Relaxed crystal structures

Li15Pb4 (I-43d), relaxed in r2SCAN:
{"group": "I-43d", "cell": {"a": 11.385}, "sites": [["Li", "12a", 0.375, 0, 0.25], ["Li", "48e", 0.0346, 0.3782, 0.1573], ["Pb", "16c", 0.2096, 0.2096, 0.2096]]}

Na15Ge4 (I-43d), relaxed in r2SCAN:
{"group": "I-43d", "cell": {"a": 12.579}, "sites": [["Na", "12a", 0.375, 0, 0.25], ["Na", "48e", 0.0411, 0.3742, 0.1487], ["Ge", "16c", 0.2077, 0.2077, 0.2077]]}
